Relaxed point defects in Al2Ag2Sn3PbS8 (P21)

Each is one defect in a periodic cell, named by the atoms that it adds and removes. Nearby atoms may have rearranged, and its site needn't be the most stable one. Unless it was free, the lattice is the bulk crystal's, which may come from another functional.

In in place of one Sn atom (Ag8Al8InPb4S32Sn11, charge +1), relaxed in r2SCAN+rVV10:
64
Lattice="-6.1433 0 8.0331 -6.2006 0 -8.0233 0 -15.2502 0" pbc="T T T"
Ag -6.261 -10.197 -6.982
Sn -5.857 -6.582 -7.015
S -5.69 -1.543 -6.924
S -5.478 -4.84 -5.068
Pb -6.465 -14.38 -4.994
Al -6.124 -2.719 -5.036
S -8.4 -2.635 -4.976
S -7.04 -9.196 -4.787
S -5.35 -1.538 -3.273
Ag -3.146 -12.688 -3.044
Al -6.328 -10.313 -2.965
S -4.029 -10.27 -3.032
Pb -5.946 -6.735 -2.987
Sn -8.97 -0.99 -3.043
Sn -2.837 -1.009 -3.015
Ag -9.378 -12.675 -2.872
S -6.835 -12.493 -2.924
S -2.385 -6.079 -2.89
S -8.528 -5.993 -2.783
S -6.962 -9.12 -1.156
S -2.512 -2.762 -1.058
Ag -6.08 -2.584 -1.063
Sn -6.429 -14.233 -0.986
Sn -9.459 -8.553 -0.964
Sn -3.312 -8.572 -0.998
Al -2.966 -4.979 -1.024
S -11.392 -4.966 -0.909
S -5.248 -4.985 -0.923
Al -9.117 -4.849 -0.939
S -8.625 -2.576 -0.904
S -3.914 -13.715 -0.821
S -9.987 -14.042 -0.677
S -2.202 -6.104 0.78
S -8.39 -6.001 0.845
S -7.024 -12.617 0.936
S -0.882 -12.642 0.912
Al -9.282 -12.668 1.017
Al -3.17 -12.596 0.999
S -9.89 -10.502 0.999
S -3.691 -10.397 1.021
Ag -6.213 -10.161 1.047
Sn -5.878 -6.551 1.022
In -9.471 -0.953 0.983
Sn -2.817 -0.945 0.993
S -5.333 -1.418 1.097
S -9.868 -13.968 2.771
S -8.288 -2.336 2.813
S -3.721 -13.727 2.86
Al -5.97 -2.6 2.889
Pb -6.32 -14.375 3.015
Sn -9.52 -8.728 2.99
Sn -3.358 -8.695 3.028
Ag -3.007 -5.101 2.959
Ag -9.069 -4.812 2.998
S -5.542 -4.785 2.951
S -7.006 -9.226 3.264
S -5.294 -1.512 4.759
Pb -5.916 -6.727 5.029
S -6.747 -12.516 5.134
Al -6.294 -10.32 5.101
S -3.995 -10.246 5.071
Ag -6.157 -2.655 6.82
S -6.945 -9.108 6.882
Sn -6.481 -14.291 7.052

In in place of one Sn atom (Ag8Al8InPb4S32Sn11, atomic moments summing to 0.7 μB), relaxed in r2SCAN+rVV10:
64
Lattice="-6.1433 0 8.0331 -6.2006 0 -8.0233 0 -15.2502 0" pbc="T T T"
Ag -6.308 -10.226 -6.982
Sn -5.863 -6.577 -7.007
S -5.362 -1.502 -6.87
Pb -6.486 -14.403 -5.075
S -5.481 -4.836 -5.049
Al -5.994 -2.663 -5.045
S -8.29 -2.598 -5.03
S -7.062 -9.198 -4.786
S -5.35 -1.478 -3.23
Ag -3.251 -12.796 -2.997
Ag -9.421 -12.621 -2.964
S -6.889 -12.501 -2.972
Al -6.364 -10.332 -2.961
S -4.064 -10.279 -2.992
Pb -5.919 -6.76 -2.983
Sn -8.936 -1.047 -3.009
In -2.843 -1.042 -2.979
S -2.379 -6.087 -2.854
S -8.536 -6.133 -2.832
S -7.004 -9.14 -1.156
Ag -6.084 -2.556 -1.055
Sn -6.559 -14.238 -1.015
Sn -3.345 -8.568 -1.002
Sn -9.499 -8.542 -0.986
Al -9.111 -4.976 -0.993
Al -2.94 -4.939 -1.008
S -8.601 -2.774 -1.012
S -2.398 -2.737 -1
S -11.392 -5 -0.919
S -5.222 -4.973 -0.927
S -4.02 -13.768 -0.8
S -10.197 -13.739 -0.827
S -8.37 -6.084 0.827
S -2.197 -6.091 0.788
S -7.157 -12.63 0.914
S -0.98 -12.631 0.857
Al -9.437 -12.61 0.981
Al -3.256 -12.604 0.98
S -9.93 -10.404 1.013
S -3.754 -10.396 1.008
Ag -6.277 -10.223 1.049
Sn -5.834 -6.579 1.005
Sn -9.011 -0.914 0.993
Sn -2.816 -0.94 0.981
S -5.318 -1.498 1.151
S -10.013 -13.781 2.805
S -3.81 -13.724 2.84
Pb -6.401 -14.4 2.971
Sn -9.578 -8.705 3.027
Sn -3.373 -8.663 3
Ag -2.938 -5.023 2.972
Ag -9.082 -4.911 2.975
S -5.473 -4.849 2.961
Al -5.954 -2.669 2.967
S -8.24 -2.503 3.026
S -7.053 -9.174 3.232
S -5.245 -1.546 4.788
S -6.87 -12.471 5.04
S -4.058 -10.192 5.022
Pb -5.929 -6.758 5.042
Al -6.353 -10.297 5.057
S -6.984 -9.124 6.875
Sn -6.531 -14.222 6.959
Ag -6.015 -2.578 6.98

In in place of one Sn atom (Ag16Al16InPb8S64Sn23, charge -1), relaxed in r2SCAN+rVV10:
128
Lattice="-12.3153 0 8.038 -12.3725 0 -8.0183 0 -15.2502 0" pbc="T T T"
S -13.317 -12.605 -7.086
Ag -12.467 -10.19 -6.968
Sn -12.034 -6.56 -7.011
S -11.529 -1.398 -6.828
S -16.164 -13.771 -5.162
S -9.999 -13.658 -5.132
S -11.677 -4.82 -5.075
Al -12.177 -2.634 -5.089
Pb -12.573 -14.393 -5.038
Sn -15.759 -8.674 -5.006
Sn -9.589 -8.642 -5.006
Ag -15.301 -5.007 -5.031
Ag -9.133 -5.023 -5.046
S -14.478 -2.583 -5.003
S -8.271 -2.634 -4.957
S -13.239 -9.155 -4.77
S -17.653 -1.537 -3.216
S -11.472 -1.544 -3.234
S -5.289 -1.538 -3.218
S -6.868 -12.474 -2.977
Al -18.712 -10.298 -2.956
Al -6.37 -10.306 -2.957
S -16.418 -10.212 -2.98
S -10.252 -10.178 -2.979
Pb -18.275 -6.762 -2.972
Pb -5.931 -6.758 -2.974
Pb -12.106 -6.725 -2.992
Sn -8.942 -1.08 -3.013
Sn -15.132 -1.04 -2.976
Ag -15.609 -12.659 -2.927
Ag -9.403 -12.591 -2.906
S -19.216 -12.462 -2.946
S -13.07 -12.443 -2.931
Al -12.543 -10.286 -2.938
S -14.739 -6.155 -2.82
S -8.564 -6.165 -2.815
S -19.357 -9.108 -1.151
S -13.176 -9.087 -1.137
S -7.01 -9.122 -1.148
Sn -18.91 -14.238 -0.96
Sn -12.688 -14.184 -1.003
Sn -6.51 -14.203 -1.018
Sn -15.689 -8.562 -0.951
Sn -3.343 -8.565 -0.969
Sn -21.868 -8.541 -0.96
Sn -9.515 -8.547 -0.955
Al -21.468 -4.999 -1.013
Al -15.299 -4.983 -0.988
Al -9.124 -4.987 -0.986
Al -2.952 -4.983 -0.994
S -20.924 -2.833 -1.04
S -14.763 -2.791 -1.004
S -8.592 -2.795 -0.997
S -2.404 -2.794 -1.008
Ag -18.412 -2.553 -1.009
Ag -12.237 -2.547 -1.034
Ag -6.067 -2.547 -1.027
S -17.575 -4.988 -0.91
S -11.402 -4.977 -0.911
S -5.228 -4.976 -0.917
S -16.334 -13.773 -0.762
S -10.145 -13.739 -0.778
S -3.974 -13.731 -0.796
S -22.503 -13.642 -0.796
S -20.727 -6.133 0.808
S -14.549 -6.12 0.816
S -8.371 -6.115 0.82
S -2.211 -6.121 0.812
S -19.459 -12.565 0.936
S -7.115 -12.61 0.933
Al -21.739 -12.581 1.037
Al -15.571 -12.637 1.029
S -13.292 -12.606 0.952
Al -9.39 -12.613 1.023
Al -3.218 -12.62 1.018
S -16.084 -10.425 1.043
S -9.918 -10.414 1.041
S -3.747 -10.416 1.036
Sn -18.184 -6.586 1.022
Sn -12.007 -6.581 1.021
Sn -5.83 -6.573 1.018
Sn -15.174 -0.928 1.015
Sn -9 -0.941 0.992
Sn -2.818 -0.948 0.991
In -21.181 -0.817 0.973
S -22.253 -10.37 1.052
Ag -18.609 -10.158 1.057
Ag -12.444 -10.193 1.054
Ag -6.275 -10.192 1.054
S -17.66 -1.532 1.201
S -11.507 -1.495 1.181
S -5.332 -1.49 1.175
S -16.171 -13.811 2.84
Pb -18.846 -14.421 2.933
S -9.96 -13.776 2.852
Pb -12.584 -14.375 3.011
Pb -6.418 -14.369 3.01
Sn -15.741 -8.68 3.018
Sn -9.563 -8.657 3.009
Ag -15.256 -5.015 2.997
Ag -9.096 -5.005 2.995
S -17.794 -4.872 2.987
S -11.64 -4.845 2.979
S -5.472 -4.842 2.978
Al -18.326 -2.7 3.023
Al -12.148 -2.671 2.994
Al -5.981 -2.667 2.978
S -14.436 -2.589 3.036
S -8.271 -2.585 3.015
S -7.037 -9.151 3.244
S -13.217 -9.147 3.246
S -19.382 -9.153 3.265
S -11.449 -1.548 4.819
Ag -15.588 -12.668 5.033
Ag -9.378 -12.61 5.033
S -16.391 -10.219 5.048
S -10.228 -10.194 5.03
S -13.047 -12.453 5.059
Al -12.517 -10.293 5.063
Pb -12.081 -6.749 5.058
Sn -8.923 -1.086 5.077
Sn -15.092 -1.041 5.055
S -14.71 -6.16 5.215
S -8.542 -6.196 5.184
S -13.152 -9.117 6.882
Sn -12.64 -14.19 7.03
S -11.377 -4.972 7.103
Ag -12.174 -2.519 7.077
